Relaxed structures: P213 RuSi(110) on Pbam PbZrO3(100)

3 cells of RuSi(110) on 1 of PbZrO3(100), with [1-11] along [001]; the film is strained by +2.5% and +0.6% in the plane and −1.2% along its normal. The learned potential PET-MAD placed the film on the substrate, for up to three pairs of terminations. DFT then relaxed up to 6 Å on each side of the interface, with the rest of the substrate held and the rest of the film rigid, and the same atoms of each slab alone.

The strained slab of P213 RuSi(110) alone (84 Ru and 84 Si atoms), relaxed in r2SCAN+rVV10:
168
Lattice="8.193 0 0 0 11.8044 0 0 0 35.84" pbc="T T F"
Si 2.779 3.246 6.789
Si 5.51 7.181 6.789
Si 0.048 11.115 6.789
Ru 1.991 0.918 7.338
Ru 4.722 4.853 7.338
Ru 7.453 8.787 7.338
Si 4.392 0.871 7.41
Si 7.123 4.806 7.41
Si 1.661 8.741 7.41
Ru 6.179 2.482 8.065
Ru 0.717 6.416 8.065
Ru 3.448 10.351 8.065
Ru 0.785 3.483 8.169
Ru 3.517 7.418 8.169
Ru 6.248 11.353 8.169
Si 8.125 1.227 8.694
Si 2.663 5.162 8.694
Si 5.394 9.096 8.694
Ru 3.5 2.821 8.979
Ru 6.231 6.756 8.979
Ru 0.769 10.691 8.979
Si 2.651 0.29 9.488
Si 5.381 4.224 9.488
Si 8.113 8.159 9.488
Si 5.419 1.221 9.918
Si 8.15 5.156 9.918
Si 2.688 9.091 9.918
Ru 7.543 2.841 10.54
Si 1.713 2.902 10.54
Ru 2.08 6.776 10.54
Si 4.444 6.837 10.54
Ru 4.812 10.71 10.54
Si 7.175 10.771 10.54
Ru 0.755 0.405 11.358
Ru 3.478 1.389 11.406
Ru 3.486 4.34 11.358
Ru 6.209 5.324 11.406
Ru 6.217 8.275 11.358
Ru 0.748 9.258 11.406
Ru 6.212 0.861 12.165
Si 5.433 3.139 12.175
Ru 0.75 4.796 12.165
Si 8.164 7.074 12.175
Ru 3.481 8.731 12.165
Si 2.702 11.009 12.175
Si 8.147 2.188 12.756
Si 2.685 6.123 12.756
Si 5.416 10.058 12.756
Si 2.66 3.179 13.233
Si 5.391 7.114 13.233
Si 8.122 11.049 13.233
Ru 2.077 0.88 13.825
Si 4.46 0.902 13.817
Ru 4.808 4.815 13.825
Si 7.191 4.836 13.817
Si 1.728 8.771 13.817
Ru 7.539 8.75 13.825
Ru 6.219 2.362 14.612
Ru 0.757 6.297 14.612
Ru 3.488 10.232 14.612
Ru 0.736 3.362 14.665
Ru 3.466 7.297 14.665
Ru 6.197 11.231 14.665
Ru 3.481 2.829 15.448
Ru 6.212 6.764 15.448
Ru 0.75 10.698 15.448
Si 8.164 1.172 15.458
Si 2.702 5.107 15.458
Si 5.433 9.041 15.458
Si 2.685 0.221 16.039
Si 5.416 4.156 16.039
Si 8.147 8.091 16.039
Si 5.391 1.212 16.515
Si 8.122 5.146 16.515
Si 2.66 9.081 16.515
Ru 7.539 2.848 17.108
Si 1.728 2.869 17.1
Ru 2.077 6.783 17.108
Si 4.46 6.804 17.1
Ru 4.808 10.717 17.108
Si 7.191 10.739 17.1
Ru 0.757 0.395 17.894
Ru 3.466 1.394 17.948
Ru 3.488 4.33 17.894
Ru 6.197 5.329 17.948
Ru 6.219 8.264 17.894
Ru 0.736 9.264 17.948
Ru 6.212 0.861 18.731
Si 5.433 3.139 18.74
Ru 0.75 4.796 18.731
Si 8.164 7.074 18.74
Ru 3.481 8.731 18.731
Si 2.702 11.009 18.74
Si 8.147 2.188 19.322
Si 2.685 6.123 19.322
Si 5.416 10.058 19.322
Si 2.66 3.179 19.798
Si 5.391 7.114 19.798
Si 8.122 11.049 19.798
Ru 2.077 0.88 20.39
Si 4.46 0.902 20.382
Ru 4.808 4.815 20.39
Si 7.191 4.836 20.382
Si 1.728 8.771 20.382
Ru 7.539 8.75 20.39
Ru 6.219 2.362 21.177
Ru 0.736 3.362 21.231
Ru 0.757 6.297 21.177
Ru 3.466 7.297 21.231
Ru 3.488 10.232 21.177
Ru 6.197 11.231 21.231
Si 8.164 1.172 22.023
Ru 3.481 2.829 22.014
Si 2.702 5.107 22.023
Ru 6.212 6.764 22.014
Si 5.433 9.041 22.023
Ru 0.75 10.698 22.014
Si 2.685 0.221 22.604
Si 5.416 4.156 22.604
Si 8.147 8.091 22.604
Si 5.391 1.212 23.081
Si 8.122 5.146 23.081
Si 2.66 9.081 23.081
Ru 7.539 2.848 23.673
Si 1.728 2.869 23.665
Ru 2.077 6.783 23.673
Si 4.46 6.804 23.665
Ru 4.808 10.717 23.673
Si 7.191 10.739 23.665
Ru 0.756 0.407 24.43
Ru 3.486 4.342 24.43
Ru 6.218 8.277 24.43
Ru 3.481 1.396 24.496
Ru 6.212 5.331 24.496
Ru 0.75 9.266 24.496
Ru 6.196 0.851 25.302
Si 5.477 3.14 25.309
Ru 0.734 4.786 25.302
Si 0.015 7.075 25.309
Ru 3.465 8.721 25.302
Si 2.746 11.01 25.309
Si 8.13 2.245 25.891
Si 2.668 6.18 25.891
Si 5.399 10.115 25.891
Si 2.749 3.143 26.322
Si 5.48 7.078 26.322
Si 0.018 11.013 26.322
Ru 2.03 0.915 26.864
Ru 4.761 4.85 26.864
Ru 7.492 8.785 26.864
Si 4.524 0.88 27.153
Si 7.255 4.815 27.153
Si 1.793 8.749 27.153
Ru 6.296 2.472 27.662
Ru 0.834 6.407 27.662
Ru 3.565 10.342 27.662
Ru 0.882 3.36 27.778
Ru 3.613 7.295 27.778
Ru 6.344 11.229 27.778
Si 8.161 1.082 28.325
Si 2.699 5.016 28.325
Si 5.43 8.951 28.325
Ru 3.55 2.716 28.509
Ru 6.281 6.651 28.509
Ru 0.819 10.586 28.509
Si 2.677 0.352 29.037
Si 5.408 4.287 29.037
Si 8.139 8.222 29.037

The interface (84 O, 28 Pb, 84 Ru, 84 Si and 28 Zr atoms), relaxed in r2SCAN+rVV10:
308
Lattice="8.193 0 0 0 11.8044 0 0 0 60.48" pbc="T T F"
O 0.012 1.425 7.934
O 4.096 1.377 7.997
Zr 2.069 1.296 8.549
Zr 6.126 1.264 8.537
Pb 8.155 4.048 8.692
Pb 4.178 4.566 8.752
Pb 8.129 7.485 9.398
O 6.296 2.93 9.515
O 1.898 2.95 9.561
O 2.515 5.718 9.735
O 5.843 5.673 9.714
O 2.061 11.709 9.825
O 6.102 11.785 9.912
O 6.601 8.797 10.018
O 1.728 8.575 10.243
O 0.02 4.567 10.912
Pb 3.655 7.378 10.885
O 4.118 3.993 11.132
Zr 6.157 10.19 11.298
Zr 1.995 10.26 11.318
Zr 2.071 4.438 11.358
Zr 6.132 4.52 11.385
O 4.073 9.98 11.472
Pb 8.167 1.464 11.633
Pb 4.146 1.39 11.674
O 8.188 10.736 11.744
O 6.383 2.796 12.578
O 1.809 2.853 12.63
O 2.296 5.982 12.672
O 2.432 0.032 12.788
O 5.747 0.02 12.804
O 5.976 5.851 12.844
O 6.354 9.026 13.046
O 1.865 9.049 13.08
O 0 1.11 13.971
Pb 0 10.284 14.027
Pb 4.096 10.354 13.984
O 4.096 1.858 14.114
Zr 2.051 7.371 14.215
Zr 6.142 7.371 14.215
Zr 2.051 1.469 14.315
Zr 6.142 1.469 14.315
O 4.096 7.76 14.417
Pb 0 4.382 14.504
Pb 4.096 4.452 14.547
O 0 7.013 14.559
O 1.786 3.086 15.554
O 6.407 3.086 15.554
O 2.232 0 15.735
O 5.961 0 15.735
O 2.439 5.902 15.735
O 5.754 5.902 15.735
O 1.786 8.718 15.917
O 6.407 8.718 15.917
O 0 4.792 16.911
Pb 4.096 7.352 16.924
Pb 0 7.422 16.967
O 4.096 4.045 17.054
Zr 2.051 10.335 17.155
Zr 6.142 10.335 17.155
Zr 2.051 4.433 17.255
Zr 6.142 4.433 17.255
Pb 0 1.52 17.444
O 4.096 9.947 17.357
Pb 4.096 1.45 17.487
O 0 10.694 17.5
O 1.786 2.816 18.494
O 6.407 2.816 18.494
O 2.439 0 18.676
O 5.754 0 18.676
O 2.232 5.902 18.676
O 5.961 5.902 18.676
O 1.786 8.989 18.857
O 6.407 8.989 18.857
O 0 1.11 19.852
Pb 0 10.284 19.907
Pb 4.096 10.354 19.864
O 4.096 1.858 19.994
Zr 2.051 7.371 20.096
Zr 6.142 7.371 20.096
Zr 2.051 1.469 20.196
Zr 6.142 1.469 20.196
O 4.096 7.76 20.297
Pb 0 4.382 20.384
Pb 4.096 4.452 20.427
O 0 7.013 20.44
O 1.786 3.086 21.434
O 6.407 3.086 21.434
O 2.232 0 21.616
O 5.961 0 21.616
O 2.439 5.902 21.616
O 5.754 5.902 21.616
O 1.786 8.718 21.798
O 6.407 8.718 21.798
O 0 4.792 22.792
Pb 0 7.422 22.847
Pb 4.096 7.352 22.805
O 4.096 4.045 22.934
Zr 2.051 10.335 23.036
Zr 6.142 10.335 23.036
Zr 2.051 4.433 23.136
Zr 6.142 4.433 23.136
O 4.096 9.947 23.238
Pb 0.029 1.546 23.361
Pb 4.186 1.497 23.402
O 8.192 10.586 23.421
O 6.442 2.756 24.323
O 1.733 2.85 24.401
O 2.486 0.002 24.532
O 2.114 5.936 24.537
O 6.014 5.899 24.577
O 5.79 11.744 24.598
O 6.249 8.886 24.686
O 1.88 8.989 24.793
O 0.048 1.064 25.745
Pb 4.071 10.433 25.652
O 4.172 1.937 25.829
Pb 0.004 10.343 25.756
Zr 2.055 7.323 25.929
Zr 6.061 7.385 25.92
Zr 6.206 1.539 26.111
Zr 2.139 1.606 26.077
O 8.117 7.301 26.272
O 4.053 7.38 26.444
Pb 0.269 4.323 26.84
O 2.505 11.795 27.322
O 6.511 3.02 27.405
O 5.792 0.017 27.491
O 1.852 2.962 27.471
O 6.299 8.863 27.54
O 1.77 6.186 27.79
O 1.875 8.854 27.754
Pb 4.538 3.998 27.914
O 6.226 6.073 28.388
Pb 0.073 7.569 28.463
Zr 5.928 10.344 28.707
Zr 2.24 10.568 28.736
Pb 3.591 7.182 28.824
O 0.059 10.765 28.918
O 4.042 9.739 29.237
Si 6.277 5.929 30.047
Si 2.75 2.635 30.368
Si 8.049 10.404 30.508
Si 7.189 3.888 30.865
Ru 4.743 4.14 30.873
Ru 7.488 8.072 30.933
Ru 2.075 0.342 31.077
Si 4.393 0.274 31.072
Si 1.621 7.989 31.26
Ru 0.565 5.645 31.616
Ru 3.471 9.653 31.593
Ru 6.174 1.791 31.664
Ru 3.477 6.693 31.724
Ru 0.819 2.743 31.79
Ru 6.183 10.675 31.786
Si 2.608 4.498 32.282
Si 5.381 8.403 32.33
Si 8.098 0.563 32.374
Ru 6.099 6.092 32.473
Ru 0.771 10.024 32.537
Ru 3.514 2.211 32.57
Si 5.41 3.551 33.067
Si 8.038 7.345 33.15
Si 2.709 11.307 33.141
Si 5.421 0.552 33.548
Si 8.162 4.438 33.515
Si 2.73 8.418 33.53
Si 1.721 2.217 34.138
Ru 2.044 6.095 34.118
Si 4.41 6.137 34.128
Ru 4.775 10.032 34.149
Si 7.173 10.063 34.138
Ru 7.528 2.162 34.167
Ru 6.2 7.594 34.93
Ru 0.75 11.525 34.94
Ru 3.479 0.725 35
Ru 3.487 3.672 34.96
Ru 6.212 4.668 34.965
Ru 0.74 8.578 34.978
Ru 6.207 0.184 35.76
Si 5.428 2.462 35.77
Ru 0.745 4.119 35.76
Si 8.159 6.396 35.77
Ru 3.476 8.053 35.76
Si 2.697 10.331 35.77
Si 8.142 1.511 36.351
Si 2.68 5.446 36.351
Si 5.411 9.38 36.351
Si 2.655 2.501 36.828
Si 5.386 6.436 36.828
Si 8.117 10.371 36.828
Ru 2.072 0.203 37.42
Si 4.455 0.224 37.412
Ru 4.803 4.138 37.42
Si 7.186 4.159 37.412
Si 1.724 8.094 37.412
Ru 7.535 8.072 37.42
Ru 6.215 1.685 38.207
Ru 0.752 5.62 38.207
Ru 3.483 9.554 38.207
Ru 0.731 2.684 38.261
Ru 3.462 6.619 38.261
Ru 6.193 10.554 38.261
Ru 3.476 2.151 39.043
Ru 6.207 6.086 39.043
Ru 0.745 10.021 39.043
Si 8.159 0.494 39.053
Si 2.697 4.429 39.053
Si 5.428 8.364 39.053
Si 5.411 3.478 39.634
Si 8.142 7.413 39.634
Si 2.68 11.348 39.634
Si 5.386 0.534 40.11
Si 8.117 4.469 40.11
Si 2.655 8.404 40.11
Si 1.724 2.191 40.695
Ru 7.535 2.17 40.703
Ru 2.072 6.105 40.703
Si 4.455 6.126 40.695
Ru 4.803 10.04 40.703
Si 7.186 10.061 40.695
Ru 3.462 0.717 41.543
Ru 3.483 3.652 41.489
Ru 6.193 4.652 41.543
Ru 6.215 7.587 41.489
Ru 0.731 8.586 41.543
Ru 0.752 11.522 41.489
Ru 6.207 0.184 42.326
Si 5.428 2.462 42.335
Ru 0.745 4.119 42.326
Si 8.159 6.396 42.335
Ru 3.476 8.053 42.326
Si 2.697 10.331 42.335
Si 8.142 1.511 42.917
Si 2.68 5.446 42.917
Si 5.411 9.38 42.917
Si 2.655 2.501 43.393
Si 5.386 6.436 43.393
Si 8.117 10.371 43.393
Ru 2.072 0.203 43.985
Si 4.455 0.224 43.977
Ru 4.803 4.138 43.985
Si 7.186 4.159 43.977
Si 1.724 8.094 43.977
Ru 7.535 8.072 43.985
Ru 6.215 1.685 44.772
Ru 0.731 2.684 44.826
Ru 0.752 5.62 44.772
Ru 3.462 6.619 44.826
Ru 3.483 9.554 44.772
Ru 6.193 10.554 44.826
Si 8.159 0.494 45.618
Ru 3.476 2.151 45.609
Si 2.697 4.429 45.618
Ru 6.207 6.086 45.609
Si 5.428 8.364 45.618
Ru 0.745 10.021 45.609
Si 5.411 3.478 46.199
Si 8.142 7.413 46.199
Si 2.68 11.348 46.199
Si 5.386 0.534 46.676
Si 8.117 4.469 46.676
Si 2.655 8.404 46.676
Si 1.724 2.191 47.26
Ru 7.535 2.17 47.268
Ru 2.072 6.105 47.268
Si 4.455 6.126 47.26
Ru 4.803 10.04 47.268
Si 7.186 10.061 47.26
Ru 3.482 3.664 48.025
Ru 6.213 7.599 48.025
Ru 0.751 11.534 48.025
Ru 3.476 0.718 48.091
Ru 6.207 4.653 48.091
Ru 0.745 8.588 48.091
Ru 6.191 0.174 48.897
Si 5.472 2.462 48.904
Ru 0.729 4.109 48.897
Si 0.01 6.397 48.904
Ru 3.46 8.043 48.897
Si 2.741 10.332 48.904
Si 8.125 1.568 49.486
Si 2.663 5.502 49.486
Si 5.394 9.437 49.486
Si 2.744 2.466 49.917
Si 5.476 6.401 49.917
Si 0.014 10.335 49.917
Ru 2.026 0.238 50.459
Ru 4.756 4.173 50.459
Ru 7.487 8.107 50.459
Si 4.519 0.202 50.748
Si 7.25 4.137 50.748
Si 1.788 8.072 50.748
Ru 6.291 1.794 51.257
Ru 0.829 5.729 51.257
Ru 3.56 9.664 51.257
Ru 0.878 2.682 51.373
Ru 3.609 6.617 51.373
Ru 6.34 10.552 51.373
Si 8.156 0.404 51.92
Si 2.694 4.339 51.92
Si 5.425 8.274 51.92
Ru 3.545 2.038 52.104
Ru 6.276 5.973 52.104
Ru 0.814 9.908 52.104
Si 5.404 3.609 52.632
Si 8.134 7.544 52.632
Si 2.672 11.479 52.632
